Relaxed structures: BaMo6Te8

One point defect at a time was put into BaMo6Te8: Te interstitial; C interstitial. The perfect cell has 30 atoms. Its lattice was held, and the atoms relaxed.

BaMo6Te8 (R-3), relaxed in r2SCAN:
{"group": "R-3", "cell": {"a": 10.298, "c": 13.184}, "sites": [["Ba", "3a", 0, 0, 0], ["Mo", "18f", 0.007, 0.1541, 0.4159], ["Te", "6c", 0, 0, 0.2491], ["Te", "18f", 0.009, 0.3612, 0.2501]]}

BaMo6Te8 (R-3), relaxed in PBEsol:
{"group": "R-3", "cell": {"a": 10.058, "c": 13.017}, "sites": [["Ba", "3a", 0, 0, 0], ["Mo", "18f", 0.0074, 0.158, 0.4146], ["Te", "6c", 0, 0, 0.2475], ["Te", "18f", 0.0042, 0.3568, 0.2489]]}

A neutral Te interstitial in BaMo6Te8 (R-3), 30-atom cell, relaxed in r2SCAN:
31
Lattice="-10.2975 0 0 -5.1488 -8.9179 0 5.1488 -2.9726 8.7896" pbc="T T T"
Ba -5.223 -8.89 0.05
Te -3.738 -5.782 0.968
Te -10.215 -5.701 1.112
Mo -6.016 -4.203 1.092
Te -8.52 -9.112 1.246
Mo -3.591 -2.975 1.161
Mo -5.861 -1.562 1.218
Te -8.418 -2.725 1.312
Mo -4.492 -4.357 3.231
Te -5.303 -9.164 3.318
Te -6.996 -5.705 3.258
Te -1.948 -3.204 3.383
Mo -6.735 -2.949 3.408
Mo -4.296 -1.7 3.423
Te -11.716 -9.057 3.472
Ba -10.272 -5.954 4.427
Te -3.572 -6.558 4.608
Mo -5.959 -7.594 5.417
Mo -3.653 -9.093 5.462
Te -8.445 -8.774 5.582
Te -5.146 -3.036 5.575
Mo -6.033 -10.266 5.681
Te 1.433 -2.946 5.664
Te -2.829 -5.042 6.744
Mo -4.295 -7.487 7.554
Te -6.647 -5.938 7.586
Te -1.906 -8.999 7.651
Te 0.008 -5.842 7.726
Mo -4.392 -10.193 7.811
Mo -6.692 -8.703 7.772
Te -6.868 -11.391 8.134

A neutral Te interstitial in BaMo6Te8 (R-3), 30-atom cell, relaxed in PBEsol:
31
Lattice="-10.0583 0 0 -5.0291 -8.7107 0 5.0291 -2.9036 8.6782" pbc="T T T"
Ba -5.086 -8.689 0.047
Te -3.636 -5.689 0.979
Mo -5.896 -4.139 1.049
Te -9.961 -5.564 1.12
Mo -3.452 -2.909 1.13
Te -8.294 -8.859 1.24
Mo -5.735 -1.503 1.173
Te -8.273 -2.67 1.263
Te -6.871 -5.609 3.194
Mo -4.397 -4.272 3.202
Te -5.203 -8.967 3.264
Te -11.467 -8.808 3.389
Te -1.873 -3.131 3.364
Mo -6.632 -2.875 3.368
Mo -4.184 -1.623 3.394
Ba -0.007 -5.816 4.38
Te -3.477 -6.412 4.536
Mo -5.851 -7.389 5.337
Mo -3.54 -8.905 5.371
Te -8.306 -8.564 5.544
Te -5.051 -2.954 5.517
Mo -5.928 -10.065 5.61
Te 1.412 -2.932 5.607
Te -2.741 -4.89 6.666
Te -1.801 -8.798 7.525
Mo -4.155 -7.277 7.47
Te -6.488 -5.75 7.487
Te 0.069 -5.715 7.611
Mo -4.259 -9.993 7.733
Mo -6.564 -8.481 7.701
Te -6.72 -11.127 8.063

A neutral C interstitial in BaMo6Te8 (R-3), 30-atom cell, relaxed in r2SCAN:
31
Lattice="-10.2975 0 0 -5.1488 -8.9179 0 5.1488 -2.9726 8.7896" pbc="T T T"
Ba -10.27 -0.197 0.031
Te -3.643 -5.796 1.032
Te -8.497 -9.089 1.131
Te -10.237 -5.859 1.119
Mo -5.939 -4.246 1.088
Mo -3.626 -2.953 1.1
Te -8.327 -2.768 1.179
Mo -5.849 -1.5 1.16
Te -4.969 -8.809 3.332
Te -6.841 -5.661 3.3
Mo -4.339 -4.312 3.293
Te -1.828 -3.072 3.268
Mo -4.237 -1.618 3.35
Te -11.638 -8.948 3.408
Mo -6.603 -2.882 3.356
Ba -10.158 -5.856 4.399
Te -8.268 -8.697 5.433
Mo -5.83 -7.37 5.437
Te -3.176 -6.166 5.416
Mo -5.865 -10.085 5.538
Mo -3.425 -8.936 5.519
Te -5.003 -2.973 5.539
Te 1.518 -2.815 5.475
C -5.516 -6.711 7.4
Te -7.294 -5.697 7.37
Mo -4.301 -10.233 7.727
Te -1.663 -9.277 7.662
Mo -6.674 -8.635 7.737
Te -0.206 -5.808 7.694
Te -6.842 -11.403 7.796
Mo -3.939 -7.615 7.761

A neutral C interstitial in BaMo6Te8 (R-3), 30-atom cell, relaxed in PBEsol:
31
Lattice="-10.0583 0 0 -5.0291 -8.7107 0 5.0291 -2.9036 8.6782" pbc="T T T"
Ba -10.055 -0.286 0.016
Te -3.556 -5.711 1.022
Mo -5.834 -4.186 1.044
Te -8.272 -8.849 1.132
Te -9.99 -5.721 1.134
Mo -3.51 -2.891 1.051
Mo -5.73 -1.426 1.134
Te -8.167 -2.706 1.218
Te -6.705 -5.563 3.233
Te -1.734 -3.007 3.2
Te -4.853 -8.614 3.262
Mo -4.218 -4.248 3.258
Mo -6.48 -2.813 3.346
Mo -4.104 -1.554 3.325
Te -11.372 -8.698 3.362
Ba -9.91 -5.72 4.349
Mo -5.757 -9.891 5.443
Mo -3.311 -8.728 5.436
Te -8.117 -8.49 5.386
Mo -5.687 -7.172 5.364
Te -3.088 -5.98 5.357
Te 1.498 -2.783 5.414
Te -4.872 -2.903 5.489
Te -7.187 -5.512 7.202
C -5.383 -6.485 7.315
Mo -4.182 -10.023 7.649
Te -1.569 -9.078 7.556
Te -0.25 -5.666 7.574
Te -6.712 -11.155 7.705
Mo -6.534 -8.404 7.663
Mo -3.812 -7.402 7.695
